Relaxed crystal structures

Na3CrCl6 (P-31c), relaxed in r2SCAN:
{"group": "P-31c", "cell": {"a": 6.8, "c": 12.033}, "sites": [["Na", "2a", 0, 0, 0.25], ["Na", "4f", "1/3", "2/3", 0.5413], ["Cr", "2c", "1/3", "2/3", 0.25], ["Cl", "12i", 0.0568, 0.3797, 0.1344]]}

NaCrAs (P4/nmm), relaxed in r2SCAN:
{"group": "P4/nmm", "origin": 1, "cell": {"a": 4.033, "c": 7.246}, "sites": [["Cr", "2a", 0, 0, 0], ["As", "2c", 0, 0.5, 0.2176], ["Na", "2c", 0, 0.5, 0.642]]}

NaCrTe (P4/nmm), relaxed in r2SCAN:
{"group": "P4/nmm", "origin": 1, "cell": {"a": 4.469, "c": 7.387}, "sites": [["Cr", "2a", 0, 0, 0], ["Te", "2c", 0, 0.5, 0.2322], ["Na", "2c", 0, 0.5, 0.6641]]}

Na2CrMnAs2 (Pccm), relaxed in r2SCAN:
{"group": "Pccm", "cell": {"a": 5.797, "b": 7.167, "c": 5.794}, "sites": [["Cr", "2e", 0, 0, 0.25], ["Mn", "2f", 0.5, 0, 0.25], ["As", "4q", 0.2521, 0.2153, 0], ["Na", "4q", 0.2507, 0.6428, 0]]}

Na2CrAs (Cmcm), relaxed in r2SCAN:
{"group": "Cmcm", "cell": {"a": 8.926, "b": 7.748, "c": 5.278}, "sites": [["Cr", "4a", 0, 0, 0], ["As", "4c", 0, 0.2793, 0.25], ["Na", "8g", 0.1719, 0.6397, 0.25]]}

NaCrH3 (Pnma), relaxed in r2SCAN:
{"group": "Pnma", "cell": {"a": 6.346, "b": 2.926, "c": 10.704}, "sites": [["Na", "4c", 0.0569, 0.25, 0.1762], ["Cr", "4c", 0.3548, 0.25, 0.9451], ["H", "4c", 0.2393, 0.25, 0.7996], ["H", "4c", 0.3069, 0.25, 0.4849], ["H", "4c", 0.475, 0.25, 0.0981]]}

Na3Cr2H9 (R3m), relaxed in r2SCAN:
{"group": "R3m", "cell": {"a": 5.151, "c": 20.08}, "sites": [["Na", "3a", 0, 0, 0], ["Na", "3a", 0, 0, 0.2028], ["Na", "3a", 0, 0, 0.4564], ["Cr", "3a", 0, 0, 0.6108], ["Cr", "3a", 0, 0, 0.7305], ["H", "9b", 0.152, 0.848, 0.5625], ["H", "9b", 0.1609, 0.8391, 0.7738], ["H", "9b", 0.1837, 0.8163, 0.3374]]}

Na3Cr2H9 (R3), relaxed in r2SCAN:
{"group": "R3", "cell": {"a": 5.146, "c": 20.583}, "sites": [["Na", "3a", 0, 0, 0], ["Na", "3a", 0, 0, 0.1982], ["Na", "3a", 0, 0, 0.4561], ["Cr", "3a", 0, 0, 0.6064], ["Cr", "3a", 0, 0, 0.7302], ["H", "9b", 0.0131, 0.4814, 0.4393], ["H", "9b", 0.0331, 0.4747, 0.2262], ["H", "9b", 0.1646, 0.7885, 0.3356]]}

NaCrH4 (R3), relaxed in r2SCAN:
{"group": "R3", "cell": {"a": 5.313, "c": 27.986}, "sites": [["Cr", "3a", 0, 0, 0], ["Cr", "3a", 0, 0, 0.0869], ["Cr", "3a", 0, 0, 0.9137], ["Na", "3a", 0, 0, 0.2047], ["Na", "3a", 0, 0, 0.3951], ["Na", "3a", 0, 0, 0.8081], ["H", "9b", 0.7965, 0.0716, 0.0434], ["H", "9b", 0.2065, 0.9366, 0.9599], ["H", "9b", 0.2171, 0.9253, 0.12], ["H", "9b", 0.7818, 0.0544, 0.8779]]}
